Relaxed point defects in InAl2As3 (Cc)

Each is one defect in a periodic cell, named by the atoms that it adds and removes. Nearby atoms may have rearranged, and its site needn't be the most stable one. Unless it was free, the lattice is the bulk crystal's, which may come from another functional.

One As vacancy (Al16As23In8, charge +3), relaxed in r2SCAN+rVV10:
47
Lattice="-5.8972 6.152 6.688 -5.8972 -6.152 6.688 8.29 6.152 6.6902" pbc="T T T"
In -1.398 -1.476 3.484
As -4.632 -2.896 5.822
As -4.842 1 5.816
As -1.095 3.185 5.853
As -1.113 -1.112 5.996
As -4.643 4.949 5.956
As 2.427 5.035 5.969
In -2.4 1.064 6.688
Al 1.226 3.07 6.685
Al 4.75 5.112 6.671
Al -2.324 5.164 6.683
As -2.271 -3.153 9.138
As -5.95 -1.007 9.117
As -5.765 2.907 9.122
As 1.266 2.919 9.139
As -2.432 5.09 9.127
As 4.605 5.172 9.125
As -2.3 1.135 9.285
As 1.234 7.298 9.285
Al -7.064 1.008 10.015
Al 0.014 1.008 10.007
Al 3.545 3.111 10.017
In 0.073 5.074 10.012
In -3.506 -1.036 10.078
Al -3.501 3.094 10.078
Al 3.523 7.17 10.078
Al -7.328 -2.626 10.192
Al -3.034 7.14 10.182
As -7.155 1.015 12.467
As -0.105 1.01 12.487
As -3.438 3.191 12.512
As -3.668 7.165 12.484
As 0.076 9.357 12.488
As 0.039 5.025 12.619
In 2.421 1.032 12.925
In -4.697 1.07 13.376
Al -8.229 3.012 13.372
Al -1.144 3.058 13.36
Al -4.668 5.098 13.372
Al 2.332 5.139 13.358
In -1.159 7.222 13.376
Al 2.345 9.165 13.36
As -1.086 2.883 15.827
As -4.785 5.143 15.82
As -1.098 7.299 15.982
Al -5.848 3.131 16.719
In -2.323 5.087 16.684

One As vacancy (Al16As23In8, charge -3), relaxed in r2SCAN+rVV10:
47
Lattice="-5.8972 6.152 6.688 -5.8972 -6.152 6.688 8.29 6.152 6.6902" pbc="T T T"
In -0.651 -0.712 3.118
Al -0.594 2.782 3.12
Al 1.617 1.179 3.42
As -4.792 1.024 5.746
As -1.102 3.246 5.72
As -4.691 -3.006 5.815
As -1.13 -1.201 5.843
As 2.205 1.006 5.863
As 2.425 4.982 5.92
As -4.782 5.133 6.013
In -2.275 1.047 6.587
Al -2.394 -3.112 6.695
Al -5.855 -1.014 6.65
Al -5.866 3.04 6.684
Al 1.135 3.046 6.731
Al -2.434 5.103 6.714
Al 4.746 5.139 6.693
In -6.086 -4.956 7.248
As -5.959 -1.016 9.114
As -2.424 -3.327 9.183
As -2.243 1.183 9.222
As -5.839 2.892 9.152
As 1.274 3.03 9.195
As 4.865 5.139 9.157
As -2.659 5.31 9.191
As 1.266 7.274 9.275
In -3.468 -1.029 9.955
Al -7.081 0.985 10.018
Al 0.077 1.015 10.009
Al -3.533 3.127 9.988
In -0.123 5.138 10.021
Al 3.659 7.13 9.973
Al -0.062 9.207 10.028
Al 3.642 3.173 10.054
As -0.069 0.986 12.442
As -7.197 0.987 12.489
As -3.451 3.208 12.495
As 0.079 9.324 12.5
As 0.062 5.002 12.641
In -4.706 1.04 13.333
Al -1.14 2.979 13.383
Al -4.762 5.103 13.407
In -1.196 7.192 13.386
As -0.839 2.848 15.857
As -4.778 5.055 15.866
As -1.138 7.254 16.003
In -2.239 4.957 16.778

One As vacancy (Al16As23In8, charge +1), relaxed in r2SCAN+rVV10:
47
Lattice="-5.8972 6.152 6.688 -5.8972 -6.152 6.688 8.29 6.152 6.6902" pbc="T T T"
In -0.952 -0.729 3.039
As -1.092 -1.098 5.731
As -4.816 0.966 5.812
As -1.103 3.157 5.827
As -4.737 -3.097 5.956
As -4.708 5.012 5.97
As 2.421 5.01 5.951
Al -2.375 5.134 6.635
In -2.344 0.985 6.687
Al -5.886 2.992 6.682
Al 1.216 3.044 6.687
Al 4.726 5.117 6.731
In -5.942 -5.257 7.168
As -2.287 -3.186 9.065
As -5.976 -0.942 9.125
As -5.825 3.005 9.133
As -2.429 5.078 9.097
As 1.29 2.933 9.158
As 4.707 5.114 9.204
As -2.252 1.119 9.305
As 1.247 7.279 9.275
In -3.503 -1.062 10.041
Al -7.085 1.095 10.003
Al -3.541 3.069 10.014
In 0.051 5.077 10.026
Al -3.331 7.124 10.014
Al -7.297 -2.67 10.144
Al 0.077 0.999 10.082
Al 3.576 3.07 10.124
Al 3.565 7.108 10.055
As -3.671 7.157 12.432
As -7.171 1.008 12.452
As -3.442 3.189 12.477
As 0.09 9.361 12.498
As -0.011 0.974 12.571
As 0.044 4.998 12.634
In -4.706 1.061 13.347
Al -8.25 3.064 13.258
Al -4.723 5.102 13.326
In -1.164 7.219 13.326
Al -1.151 3.002 13.357
Al 2.373 5.09 13.357
As -1.122 2.91 15.846
As -4.824 5.116 15.795
As -1.125 7.282 15.951
Al -5.875 3.095 16.729
In -2.373 5.121 16.729

One As vacancy (Al16As23In8, charge -1), relaxed in r2SCAN+rVV10:
47
Lattice="-5.8972 6.152 6.688 -5.8972 -6.152 6.688 8.29 6.152 6.6902" pbc="T T T"
In -0.593 -0.795 3.267
As -1.079 3.128 5.569
As -4.689 -2.946 5.823
As -4.783 1.09 5.768
As -1.125 -1.211 5.901
As 2.457 4.995 5.936
As -4.821 5.258 6.162
Al -5.856 -0.942 6.64
In -2.284 1.023 6.629
Al 1.172 3.028 6.63
Al -2.404 5.048 6.579
Al -5.883 3.097 6.697
Al 4.779 5.165 6.735
In -6.062 -4.688 7.398
As -5.953 -0.927 9.093
As -5.823 2.891 9.148
As 1.33 2.969 9.119
As -2.417 5.011 9.068
As -2.469 -3.438 9.158
As 4.923 5.217 9.201
As -2.213 1.089 9.273
As 1.26 7.269 9.271
Al -6.99 -3.076 9.658
In -3.475 -1.121 9.983
Al -7.106 1.024 10.016
Al -3.525 3.009 9.991
Al 3.672 3.195 10.029
In 0.033 5.072 10.023
Al -3.857 6.831 9.977
Al 3.631 7.173 10.004
Al -0.093 9.169 10.049
Al 0.108 1.033 10.083
As -7.191 0.964 12.468
As -3.484 3.201 12.468
As -3.694 7.106 12.459
As 0.068 9.346 12.508
As -0.008 1.049 12.572
As 0.074 5.01 12.634
In -4.71 1.031 13.333
In -1.194 7.196 13.342
Al -8.296 2.991 13.365
Al -1.206 3.046 13.379
Al -4.752 5.091 13.428
As -1.141 3.037 15.862
As -4.861 5.062 15.89
As -1.153 7.276 15.972
In -2.412 5.147 16.891

One As vacancy (Al16As23In8, charge +2, atomic moments summing to 0.4 μB), relaxed in r2SCAN+rVV10:
47
Lattice="-5.8972 6.152 6.688 -5.8972 -6.152 6.688 8.29 6.152 6.6902" pbc="T T T"
In -1.222 -1.179 3.299
As -4.823 0.989 5.808
As -1.09 3.168 5.826
As -4.684 -2.993 5.882
As -1.101 -1.107 5.896
As -4.673 4.987 5.967
As 2.418 5.022 5.951
Al -2.344 5.139 6.65
In -2.369 1.039 6.696
Al 1.223 3.051 6.685
Al 4.731 5.122 6.688
In -5.899 -5.163 6.809
As -2.279 -3.167 9.097
As -5.961 -0.972 9.114
As -5.774 2.923 9.114
As 1.279 2.928 9.147
As -2.424 5.082 9.103
As 4.616 5.14 9.15
As -2.259 1.128 9.304
As 1.239 7.295 9.279
In -3.503 -1.046 10.049
Al -7.086 1.042 10.014
Al -3.503 3.084 10.047
In 0.062 5.082 10.017
Al -7.286 -2.685 10.141
Al 0.064 1.006 10.056
Al 3.555 3.075 10.078
Al -3.228 7.135 10.064
Al 3.544 7.156 10.062
As -3.665 7.163 12.445
As -7.166 1.011 12.46
As -0.056 0.998 12.54
As -3.443 3.195 12.494
As 0.082 9.364 12.491
As 0.048 5.01 12.623
Al -8.245 3.038 13.314
In -1.16 7.219 13.334
In -4.703 1.067 13.359
Al -1.152 3.034 13.361
Al -4.686 5.109 13.355
Al 2.361 5.121 13.351
Al 2.378 9.16 13.351
As -1.108 2.913 15.838
As -4.799 5.131 15.811
As -1.111 7.294 15.952
Al -5.866 3.115 16.723
In -2.345 5.121 16.719

One As vacancy (Al16As23In8, charge -2, atomic moments summing to 0.5 μB), relaxed in r2SCAN+rVV10:
47
Lattice="-5.8972 6.152 6.688 -5.8972 -6.152 6.688 8.29 6.152 6.6902" pbc="T T T"
In -0.704 -0.778 3.114
Al -0.651 2.908 3.22
Al 1.578 1.194 3.283
As -1.123 -1.186 5.832
As -4.777 1.009 5.759
As 2.152 1.014 5.771
As -1.097 3.229 5.761
As -4.705 -3.012 5.865
As 2.429 4.993 5.926
As -4.751 5.061 5.982
In -2.27 1.035 6.632
Al -5.878 -1.003 6.666
Al -5.88 3.005 6.688
Al 1.156 3.047 6.729
Al -2.419 5.11 6.711
Al 4.744 5.122 6.718
In -5.972 -5.079 7.166
As -5.952 -0.964 9.124
As -5.822 2.876 9.15
As -2.421 -3.312 9.171
As 1.268 3.034 9.198
As 4.841 5.118 9.182
As -2.656 5.312 9.178
As -2.205 1.18 9.27
As 1.272 7.284 9.275
In -3.459 -1.022 9.967
Al -7.107 1.008 10.017
Al 0.121 1.014 10.048
Al -3.518 3.128 9.993
In -0.119 5.154 10.017
Al 3.662 7.129 9.988
Al -0.058 9.21 10.027
Al 3.611 3.149 10.075
As -7.203 0.994 12.483
As -0.031 0.986 12.519
As -3.442 3.204 12.496
As 0.074 9.325 12.498
As 0.05 5.017 12.637
In -4.71 1.046 13.334
In -1.243 7.202 13.332
Al -8.282 3.043 13.38
Al -1.135 3 13.396
Al -4.751 5.108 13.384
As -0.84 2.851 15.864
As -4.778 5.061 15.853
As -1.161 7.266 15.966
In -2.241 4.973 16.735

One As vacancy (Al16As23In8, charge -4, atomic moments summing to 0.4 μB), relaxed in r2SCAN+rVV10:
47
Lattice="-5.8972 6.152 6.688 -5.8972 -6.152 6.688 8.29 6.152 6.6902" pbc="T T T"
In -0.745 -0.507 3.144
Al -0.673 2.605 3.151
Al 1.682 1.167 3.285
As -1.098 3.224 5.737
As -4.666 -3.005 5.808
As -4.808 1.021 5.771
As -1.128 -1.186 5.859
As 2.42 4.978 5.916
As -4.742 5.116 5.99
In -2.287 1.044 6.623
Al -5.85 -1.038 6.68
Al 1.148 3.019 6.715
Al -5.857 3.059 6.712
Al -2.398 5.089 6.713
Al 4.739 5.149 6.701
In -5.968 -4.983 7.3
As -6.007 -1.108 9.143
As -2.361 -3.305 9.178
As -5.89 2.999 9.182
As 1.284 2.966 9.183
As 4.787 5.13 9.16
As -2.596 5.293 9.182
As -2.293 1.181 9.26
As 1.253 7.277 9.283
In -3.51 -1.059 9.948
Al -7.034 0.986 9.984
Al 0.029 1.011 10.045
Al -3.567 3.161 9.979
Al 3.628 3.151 10.047
In -0.084 5.094 10.002
Al 3.627 7.139 9.98
As -7.187 0.988 12.471
As -0.031 0.99 12.482
As -3.455 3.22 12.489
As -3.674 7.16 12.475
As 0.089 9.338 12.504
As 0.076 4.993 12.632
In -4.703 1.045 13.337
Al -8.263 3.048 13.383
Al -1.147 2.981 13.388
Al -4.754 5.132 13.394
In -1.195 7.19 13.37
As -0.902 2.873 15.854
As -4.787 5.1 15.857
As -1.111 7.255 15.993
Al -5.934 3.084 16.714
In -2.255 4.978 16.756

One Al vacancy (Al15As24In8, charge -3), loosely relaxed in r2SCAN+rVV10:
47
Lattice="-5.8972 6.152 6.688 -5.8972 -6.152 6.688 8.29 6.152 6.6902" pbc="T T T"
As -0.087 1.47 2.701
In -1.043 -0.916 3.259
As -1.053 3.245 5.651
As -4.643 -2.938 5.817
As -4.796 1.005 5.776
As -1.138 -1.119 5.913
As -4.661 5.019 5.943
As 2.432 4.991 5.926
In -2.279 1.177 6.637
Al -5.864 3.025 6.684
Al 1.117 3.054 6.713
Al -2.302 5.045 6.689
Al 4.745 5.138 6.694
In -5.854 -5.091 6.819
Al -5.872 -0.996 6.779
As -2.278 -3.21 9.144
As -6.097 -1.262 9.2
As -5.845 2.927 9.156
As 1.293 2.944 9.188
As 4.685 5.149 9.153
As -2.484 5.162 9.156
As -2.298 1.131 9.285
As 1.229 7.271 9.288
In -3.624 -1.057 9.959
Al -7.014 0.893 9.966
Al -3.538 3.108 10.013
Al 3.615 3.119 10.05
In -0.008 5.076 10.049
Al -3.657 7.196 9.987
Al 3.587 7.238 9.975
Al 0.02 1.02 10.059
As -7.176 0.986 12.461
As -0.05 1.018 12.512
As -3.467 3.215 12.488
As -3.635 7.186 12.488
As 0.102 9.352 12.498
As 0.078 4.987 12.654
In -4.705 1.043 13.348
Al -8.228 3.036 13.353
Al -4.728 5.147 13.368
In -1.16 7.194 13.373
Al -1.19 3.017 13.462
As -4.789 5.147 15.84
As -0.919 2.908 15.868
As -1.098 7.263 15.993
Al -5.884 3.115 16.71
In -2.272 4.973 16.673

One Al vacancy (Al15As24In8, charge -2, atomic moments summing to 0.6 μB), loosely relaxed in r2SCAN+rVV10:
47
Lattice="-5.8972 6.152 6.688 -5.8972 -6.152 6.688 8.29 6.152 6.6902" pbc="T T T"
As -0.123 1.498 2.734
In -1.043 -0.921 3.248
As -1.076 3.234 5.696
As -4.655 -2.943 5.816
As -4.808 0.989 5.795
As -1.124 -1.134 5.903
As 2.44 5.009 5.906
As -4.682 5.025 5.955
In -2.293 1.125 6.626
Al -5.864 3.02 6.696
Al 1.163 3.052 6.664
Al -2.326 5.086 6.67
Al 4.753 5.139 6.689
In -5.859 -5.082 6.83
Al -5.872 -1.017 6.797
As -2.285 -3.204 9.135
As -2.475 5.156 9.149
As -6.118 -1.286 9.237
As -5.839 2.923 9.166
As 1.276 2.96 9.156
As 4.682 5.14 9.152
As -2.283 1.139 9.28
As 1.23 7.281 9.29
In -3.62 -1.047 9.939
Al -7.017 0.896 9.972
Al 0.041 1.023 10.042
Al -3.529 3.108 10.016
Al 3.604 3.114 10.034
Al -3.66 7.201 9.96
Al 3.586 7.21 9.995
In -0.001 5.089 10.053
As -7.169 1.001 12.46
As -0.046 1.022 12.512
As -3.445 3.208 12.502
As -3.626 7.173 12.464
As 0.105 9.354 12.5
As 0.082 4.993 12.666
Al -8.233 3.038 13.348
In -4.698 1.046 13.353
Al -4.712 5.142 13.363
In -1.155 7.203 13.369
Al -1.16 3.02 13.461
As -4.787 5.141 15.835
As -0.939 2.905 15.896
As -1.103 7.263 15.989
Al -5.887 3.118 16.714
In -2.279 4.989 16.686

One In vacancy (Al16As24In7, charge -3), relaxed in r2SCAN+rVV10:
47
Lattice="-5.8972 6.152 6.688 -5.8972 -6.152 6.688 8.29 6.152 6.6902" pbc="T T T"
As 0.067 1.175 2.261
In -1.097 -0.914 3.277
Al -1.11 3.004 3.319
As -4.85 1.002 5.807
As -1.111 3.218 5.81
As -4.774 -3.214 5.901
As -1.125 -1.167 5.923
As 2.427 4.981 5.954
As -4.823 5.301 6.078
Al -2.461 -3.115 6.631
Al -5.818 -1.142 6.635
Al -5.797 3.145 6.639
Al -2.482 5.114 6.644
In -2.352 1.046 6.655
Al 1.182 3.016 6.721
Al 4.78 5.231 6.652
As -2.271 -3.229 9.136
As -6.005 -1.034 9.123
As -5.839 2.964 9.139
As 4.662 5.124 9.135
As -2.456 5.158 9.141
As 1.29 2.912 9.188
As -2.289 1.146 9.285
As 1.253 7.289 9.295
In -3.526 -1.073 10.009
Al -7.069 1.018 10.017
Al -3.54 3.124 10.025
In 0.02 5.065 10.037
Al -3.654 7.188 9.994
Al 3.599 7.161 10.036
Al 0.007 1.014 10.172
Al 3.602 3.128 10.161
As -7.185 0.999 12.488
As -3.441 3.22 12.507
As -3.614 7.16 12.483
As 0.117 9.38 12.513
As 0.159 1 12.591
As 0.088 4.975 12.657
In -4.701 1.053 13.35
Al -1.106 2.921 13.35
Al -4.713 5.137 13.401
In -1.117 7.209 13.366
As -1.072 2.953 15.848
As -4.776 5.159 15.863
As -1.114 7.286 15.987
Al -5.875 3.13 16.731
In -2.301 5.072 16.882

One In vacancy (Al16As24In7, charge -2, atomic moments summing to 0.5 μB), relaxed in r2SCAN+rVV10:
47
Lattice="-5.8972 6.152 6.688 -5.8972 -6.152 6.688 8.29 6.152 6.6902" pbc="T T T"
As 0.065 1.155 2.385
In -1.139 -1.006 3.26
As -4.839 1.005 5.809
As -1.107 3.193 5.783
As -4.783 -3.218 5.945
As -1.12 -1.144 5.912
As 2.42 4.986 5.957
As -4.833 5.312 6.111
Al -2.448 -3.11 6.612
Al -5.824 -1.123 6.636
Al -5.802 3.138 6.635
Al -2.473 5.106 6.612
In -2.353 1.049 6.673
Al 1.182 3.019 6.707
Al 4.767 5.211 6.667
As -2.246 -3.201 9.113
As -5.991 -1.007 9.116
As -5.82 2.94 9.129
As -2.424 5.126 9.11
As 1.287 2.906 9.185
As 4.633 5.103 9.151
As -2.27 1.141 9.306
As 1.259 7.291 9.295
Al -3.545 7.175 9.94
Al -7.056 -3.07 9.971
In -3.518 -1.071 10.02
Al -7.079 1.021 10.015
Al -3.528 3.119 10.03
In 0.04 5.068 10.037
Al 3.601 7.161 10.044
Al 0.033 1.014 10.186
Al 3.58 3.096 10.177
As -3.632 7.165 12.443
As -7.184 0.998 12.481
As -3.448 3.22 12.505
As 0.113 9.382 12.513
As 0.138 1.001 12.634
As 0.083 4.978 12.656
In -1.127 7.21 13.339
In -4.703 1.056 13.352
Al -1.124 2.942 13.358
Al -4.705 5.141 13.385
As -1.104 2.973 15.854
As -4.778 5.167 15.86
As -1.125 7.287 15.971
Al -5.86 3.132 16.732
In -2.319 5.102 16.89

One interstitial As atom (Al16As25In8, charge +1), relaxed in r2SCAN+rVV10:
49
Lattice="-5.8972 6.152 6.688 -5.8972 -6.152 6.688 8.29 6.152 6.6902" pbc="T T T"
As 0.036 1.192 2.631
In -1.148 -1.028 3.335
As -1.626 3.392 5.496
As -4.831 1.081 5.787
As -1.117 -1.065 5.946
As 2.364 5.038 5.873
As -4.871 5.143 5.95
As -4.591 -2.92 5.98
In -2.348 1.124 6.644
Al -2.576 5.354 6.634
Al -5.864 -0.958 6.663
Al -2.3 -3.038 6.76
Al 4.697 5.051 6.806
As 0.13 4.28 6.852
Al 1.751 2.642 7.171
As -5.961 -0.927 9.106
As -5.827 2.979 9.138
As -2.46 5.186 9.105
As -2.226 -3.185 9.198
As 4.644 5.122 9.234
As -2.252 1.228 9.256
As 1.257 7.282 9.289
As 1.476 2.821 9.56
Al -7.123 -2.952 9.8
In -3.48 -1.015 9.915
Al -7.054 1.065 10.035
Al -3.544 3.171 9.986
In 0.049 5.053 9.961
Al -3.528 7.224 10.006
Al 3.569 7.185 10.034
Al 0.015 0.943 10.116
Al 0.049 9.25 10.073
Al 3.759 3.079 10.26
As -3.482 3.268 12.434
As -0.232 0.97 12.548
As -7.187 1.129 12.469
As -3.468 7.022 12.467
As 0.066 9.343 12.527
As 0.135 4.933 12.591
Al -1.231 3.055 13.335
In -4.705 1.172 13.367
In 2.24 1.164 13.399
Al -4.722 5.123 13.404
In -1.004 7.117 13.381
Al 2.362 9.234 13.384
As -1.157 2.962 15.769
As -4.803 5.117 15.847
As -1.065 7.27 15.992
In -2.336 5.106 16.729

One interstitial As atom (Al16As25In8, charge +3), relaxed in r2SCAN+rVV10:
49
Lattice="-5.8972 6.152 6.688 -5.8972 -6.152 6.688 8.29 6.152 6.6902" pbc="T T T"
As 0.071 1.205 2.59
In -1.125 -0.986 3.237
As -4.625 -2.91 5.806
As -0.954 -1.387 5.833
As -4.756 1.043 5.851
As -1.095 3.192 5.86
As -4.688 5.038 5.936
As 2.421 5.035 5.933
In -2.075 0.767 6.525
Al -2.287 5.256 6.631
Al -5.883 -1.024 6.733
Al 1.251 3.046 6.715
Al 4.719 5.178 6.7
As -3.554 2.963 7.576
As -2.247 -3.218 9.132
As -5.767 2.951 9.117
As -5.967 -1.045 9.168
As 1.344 2.962 9.154
As -2.418 5.141 9.156
As 4.681 5.164 9.152
As -2.29 1.162 9.276
As 1.269 7.294 9.36
In -3.512 -1.092 10.019
Al -7.028 0.962 10.008
Al 0.095 1.075 10.021
Al 3.625 3.143 10.046
In 0.101 5.066 10.047
Al -3.534 7.202 10.04
Al 3.617 7.207 10.028
Al -7.085 -3.025 10.067
Al -3.463 3.144 10.288
As -0.076 1.013 12.459
As -7.067 1.058 12.461
As -3.626 7.165 12.487
As -0.043 9.37 12.464
As 0.104 5.044 12.645
As -3.368 3.204 12.671
Al 2.201 9.224 13.251
In 2.376 1.126 13.363
Al -8.272 2.98 13.387
Al -1.04 3.042 13.415
Al -4.62 5.149 13.429
In -1.173 7.193 13.393
In -4.641 1.046 13.453
As -1.047 2.963 15.864
As -4.795 5.17 15.86
As -1.053 7.327 15.995
Al -5.867 3.129 16.699
In -2.29 5.114 16.653

One interstitial As atom (Al16As25In8, charge -1), loosely relaxed in r2SCAN+rVV10:
49
Lattice="-5.8972 6.152 6.688 -5.8972 -6.152 6.688 8.29 6.152 6.6902" pbc="T T T"
As 0.161 1.152 2.58
In -1.33 -0.755 3.462
As -4.61 -2.963 5.744
As -4.801 0.996 5.732
As -1.048 3.192 5.806
As 2.464 5.008 5.884
As -1.081 -1.101 6.005
As -4.609 4.934 5.971
Al -5.85 -1.04 6.647
Al 4.798 5.094 6.638
In -5.79 -5.138 6.656
Al -5.887 2.996 6.717
Al 1.25 3.038 6.666
Al -2.279 5.136 6.654
In -2.355 1.104 6.754
As -7.089 3.261 8.821
As -4.905 2.159 9.036
As -2.343 -3.177 9.057
As -6.029 -1.063 9.095
As 1.336 2.929 9.123
As -2.281 5.21 9.118
As 4.508 5.186 9.096
As 1.23 7.373 9.192
As -2.073 1.109 9.354
Al -7.007 -3.071 10.032
In -3.545 -1 9.956
Al -7.019 1.048 9.951
Al 0.209 0.96 10.048
Al 3.627 3.062 9.975
In 0.181 5.126 9.984
Al -3.443 7.174 10.025
Al 3.495 7.192 9.978
Al -3.147 3.205 10.165
As 0.108 9.339 12.342
As -7.121 1.023 12.409
As 0.021 0.986 12.499
As -3.555 7.173 12.468
As -3.318 3.243 12.583
As 0.131 5.009 12.595
In -4.643 1.072 13.269
Al -8.221 3.028 13.294
Al -1.025 3.024 13.415
Al -4.627 5.16 13.363
In -1.085 7.217 13.373
As -4.744 5.08 15.803
As -0.989 2.869 15.86
As -1.14 7.137 15.995
Al -5.983 3.131 16.611
In -2.32 4.957 16.728

One interstitial As atom (Al16As25In8, charge -3), relaxed in r2SCAN+rVV10:
49
Lattice="-5.8972 6.152 6.688 -5.8972 -6.152 6.688 8.29 6.152 6.6902" pbc="T T T"
As 0.093 1.064 2.551
Al -1.319 2.901 3.314
In -1.063 -1.174 3.381
As -0.525 4.083 5.251
In -2.298 1.235 5.357
As -4.947 0.986 5.769
As -4.623 -2.899 5.875
As 2.199 1.08 5.918
As -1.118 -1.126 6.004
As -4.609 4.888 5.956
As 2.459 4.998 6.092
In -5.725 -5.149 6.661
Al -2.339 -3.054 6.771
Al -2.286 4.906 6.806
Al 4.781 5.2 6.755
Al 1.005 3.025 6.855
As -1.474 2.571 7.397
As -6.068 -1.103 9.07
As -2.307 -3.145 9.246
As -5.801 2.81 9.174
As 4.711 5.163 9.21
As 1.345 2.98 9.315
As -2.553 5.23 9.276
As 1.167 7.305 9.28
As -2.302 1.144 9.426
In -0.05 5.1 10.041
Al 3.491 7.173 10.026
In -3.628 -1.024 10.134
Al -7.089 0.904 10.111
Al 0 1.068 10.144
Al -3.523 3.114 10.11
Al 3.635 3.156 10.122
Al -3.563 7.254 10.158
As -7.336 1.012 12.585
As 0.043 1.036 12.583
As -3.545 3.208 12.553
As -0.006 5.017 12.648
As 0.073 9.388 12.555
In -4.816 1.03 13.349
Al -1.225 3.022 13.32
Al 2.32 5.155 13.343
Al -4.74 5.152 13.437
In -1.194 7.238 13.403
Al 2.361 9.123 13.406
As -1.202 2.935 15.741
As -4.828 5.178 15.901
As -1.104 7.298 16.023
In -2.335 5.076 16.717
Al -5.905 3.142 16.776

One interstitial As atom (Al16As25In8, charge +2, atomic moments summing to 0.5 μB), relaxed in r2SCAN+rVV10:
49
Lattice="-5.8972 6.152 6.688 -5.8972 -6.152 6.688 8.29 6.152 6.6902" pbc="T T T"
As 0.102 1.216 2.607
In -1.093 -0.984 3.25
As -4.832 0.877 5.716
As -4.622 -2.973 5.804
As -0.979 -1.341 5.852
As -1.123 3.182 5.876
As 2.424 5.02 5.937
As -4.688 4.994 5.953
In -2.236 0.78 6.496
Al -5.908 -1.099 6.703
Al 1.21 3.06 6.742
Al 4.742 5.134 6.67
Al -2.31 5.218 6.753
As -3.586 2.976 7.627
As -2.237 -3.145 9.128
As -5.761 2.949 9.122
As 4.718 5.128 9.116
As -5.958 -1.041 9.151
As 1.332 3.015 9.183
As -2.279 1.199 9.276
As -2.34 5.297 9.258
As 1.284 7.34 9.284
In -3.507 -1.032 10.024
Al -7.024 0.963 10.01
Al 0.096 1.101 10.02
Al 3.629 3.133 10.043
Al 3.601 7.143 9.963
Al -7.073 -3.018 10.08
In 0.139 5.157 10.096
Al -3.493 7.29 10.087
Al -3.39 3.263 10.238
As 0.012 9.339 12.45
As -7.117 1.011 12.461
As -0.081 1.003 12.462
As -3.639 7.197 12.523
As -3.397 3.207 12.639
As 0.073 5.011 12.68
Al 2.279 9.092 13.223
In -4.677 1.045 13.385
In 2.376 1.071 13.376
Al -8.251 2.978 13.374
Al -1.087 3.016 13.422
Al -4.633 5.157 13.426
In -1.173 7.194 13.388
As -1.04 2.933 15.873
As -4.772 5.201 15.863
As -1.049 7.317 15.988
Al -5.849 3.155 16.685
In -2.268 5.096 16.673

One interstitial As atom (Al16As25In8, charge -2, atomic moments summing to 0.5 μB), loosely relaxed in r2SCAN+rVV10:
49
Lattice="-5.8972 6.152 6.688 -5.8972 -6.152 6.688 8.29 6.152 6.6902" pbc="T T T"
As 0.085 1.068 2.554
In -1.075 -1.186 3.321
As -0.647 3.976 5.245
In -2.238 1.244 5.463
As -4.884 1.003 5.712
As -4.618 -2.924 5.871
As -1.116 -1.145 5.942
As 2.188 1.103 5.923
As -4.613 4.904 5.956
As 2.415 4.98 6.077
In -5.753 -5.154 6.664
Al 4.75 5.166 6.738
Al -2.317 4.888 6.838
Al 0.965 3.022 6.878
As -1.527 2.522 7.52
As -6.042 -1.054 9.036
As -2.303 -3.143 9.229
As -5.785 2.806 9.152
As 4.698 5.147 9.189
As 1.341 2.99 9.329
As -2.555 5.252 9.294
As 1.153 7.304 9.266
As -2.294 1.165 9.547
Al -7.178 -3.181 9.864
Al 3.467 7.152 9.976
In -3.628 -1.045 10.121
Al -7.09 0.924 10.107
Al 3.634 3.145 10.122
Al -3.532 3.151 10.138
In -0.051 5.108 10.06
Al 0.033 1.069 10.173
Al -3.57 7.274 10.168
As 0.079 9.371 12.548
As -7.288 0.977 12.582
As 0.02 1.017 12.602
As -3.53 3.246 12.575
As 0.018 5.036 12.663
In -4.775 1.054 13.34
Al -1.202 3.032 13.325
Al 2.371 5.167 13.307
Al -8.234 3.073 13.444
Al -4.746 5.181 13.442
In -1.206 7.24 13.412
Al 2.382 9.128 13.384
As -1.198 2.921 15.751
As -4.83 5.185 15.902
As -1.105 7.292 16.026
In -2.332 5.073 16.721
Al -5.9 3.145 16.772

One interstitial Al atom (Al17As24In8, charge +3), relaxed in r2SCAN+rVV10:
49
Lattice="-5.8972 6.152 6.688 -5.8972 -6.152 6.688 8.29 6.152 6.6902" pbc="T T T"
As 0.07 1.084 2.569
In -1.361 -1.076 3.475
As -4.616 -2.88 5.794
As -4.8 0.976 5.79
As -1.073 3.163 5.795
As -4.659 5.015 5.938
As 2.429 4.998 5.949
As -1.111 -1.148 6.021
Al -2.257 5.125 6.618
In -2.35 1.059 6.683
Al 1.215 3.038 6.688
Al 4.742 5.123 6.678
Al -4.77 5.136 8.395
As -5.976 -1.009 9.134
As 1.255 2.911 9.143
As -5.799 2.968 9.143
As -2.418 5.14 9.142
As 4.58 5.147 9.118
As -2.266 -3.188 9.155
As -2.293 1.106 9.277
As 1.228 7.319 9.268
Al -7.1 -2.985 10.041
In -3.518 -1.069 10.044
Al 0.011 1.012 10.035
Al 3.536 3.127 10.032
Al 3.53 7.173 10.037
Al -7.113 0.957 10.065
Al -3.448 3.037 10.113
In 0.205 5.086 10.091
Al -3.465 7.246 10.107
As -7.142 1.039 12.494
As -0.115 1.004 12.48
As -3.449 3.207 12.536
As -3.616 7.159 12.522
As 0.087 9.367 12.497
As 0.049 5.006 12.667
In 2.342 1.194 13.229
Al 2.365 9.106 13.298
In -4.668 1.039 13.354
Al -8.248 3.026 13.398
Al -1.16 3.025 13.387
Al -4.681 5.131 13.389
Al 2.369 5.142 13.379
In -1.142 7.227 13.355
As -4.807 5.138 15.844
As -1.075 2.913 15.858
As -1.098 7.338 15.974
In -2.31 5.111 16.54
Al -5.879 3.119 16.733
